Relaxed crystal structures

CsHg2Pb4 (Cmmm), relaxed in r2SCAN+rVV10:
{"group": "Cmmm", "cell": {"a": 5.318, "b": 17.972, "c": 4.872}, "sites": [["Cs", "2a", 0, 0, 0], ["Hg", "4j", 0, 0.4191, 0.5], ["Pb", "4i", 0, 0.3073, 0], ["Pb", "4j", 0, 0.1875, 0.5]]}

HgPb4 (R-3m), relaxed in r2SCAN+rVV10:
{"group": "R-3m", "cell": {"a": 3.495, "c": 41.376}, "sites": [["Hg", "3a", 0, 0, 0], ["Pb", "6c", 0, 0, 0.2012], ["Pb", "6c", 0, 0, 0.3962]]}

BaHgPb (C2/m), relaxed in r2SCAN+rVV10:
{"group": "C2/m", "cell": {"a": 12.088, "b": 5.271, "c": 8.463, "beta": 133.75}, "sites": [["Ba", "4i", 0.0429, 0, 0.2985], ["Hg", "4i", 0.3403, 0, 0.2923], ["Pb", "4i", 0.337, 0, 0.9073]]}

CaHgPb (P63/mmc), relaxed in r2SCAN+rVV10:
{"group": "P6_3/mmc", "cell": {"a": 4.98, "c": 7.685}, "sites": [["Ca", "2a", 0, 0, 0], ["Hg", "2c", "1/3", "2/3", 0.25], ["Pb", "2d", "1/3", "2/3", 0.75]]}

CaHgPb (P63/mmc), relaxed in PBEsol:
{"group": "P6_3/mmc", "cell": {"a": 5.076, "c": 7.212}, "sites": [["Ca", "2a", 0, 0, 0], ["Hg", "2c", "1/3", "2/3", 0.25], ["Pb", "2d", "1/3", "2/3", 0.75]]}

CsHg (P-1), relaxed in r2SCAN+rVV10:
{"group": "P-1", "cell": {"a": 7.11, "b": 7.397, "c": 7.532, "alpha": 107.45, "beta": 103.42, "gamma": 92.08}, "sites": [["Cs", "2i", 0.1881, 0.2853, 0.1421], ["Cs", "2i", 0.2537, 0.8394, 0.5483], ["Hg", "2i", 0.3093, 0.396, 0.7146], ["Hg", "2i", 0.3656, 0.7509, 0.0541]]}

Cs5Hg19 (I4/m), relaxed in r2SCAN+rVV10:
{"group": "I4/m", "cell": {"a": 11.865, "c": 10.742}, "sites": [["Cs", "2a", 0, 0, 0], ["Cs", "8h", 0.1743, 0.3802, 0], ["Hg", "2b", 0, 0, 0.5], ["Hg", "4d", 0, 0.5, 0.25], ["Hg", "16i", 0.08, 0.1726, 0.2834], ["Hg", "16i", 0.1138, 0.7034, 0.1404]]}

HgPb3 (P4/mmm), relaxed in r2SCAN+rVV10:
{"group": "P4/mmm", "cell": {"a": 3.592, "c": 8.857}, "sites": [["Hg", "1a", 0, 0, 0], ["Pb", "1b", 0, 0, 0.5], ["Pb", "2h", 0.5, 0.5, 0.2357]]}

Cs3Hg6Bi (R3m), relaxed in r2SCAN+rVV10:
{"group": "R3m", "cell": {"a": 13.703, "c": 6.857}, "sites": [["Cs", "9b", 0.1662, 0.8338, 0], ["Hg", "9b", 0.0879, 0.9121, 0.5235], ["Hg", "9b", 0.2345, 0.7655, 0.4908], ["Bi", "3a", 0, 0, 0.1393]]}

CsHg3 (P63/mmc), relaxed in r2SCAN+rVV10:
{"group": "P6_3/mmc", "cell": {"a": 7.739, "c": 5.351}, "sites": [["Cs", "2c", "1/3", "2/3", 0.25], ["Hg", "6h", 0.862, 0.724, 0.25]]}

CaHgPb (P63mc), relaxed in r2SCAN+rVV10:
{"group": "P6_3mc", "cell": {"a": 4.901, "c": 7.877}, "sites": [["Ca", "2a", 0, 0, 0], ["Hg", "2b", "1/3", "2/3", 0.1821], ["Pb", "2b", "1/3", "2/3", 0.7873]]}
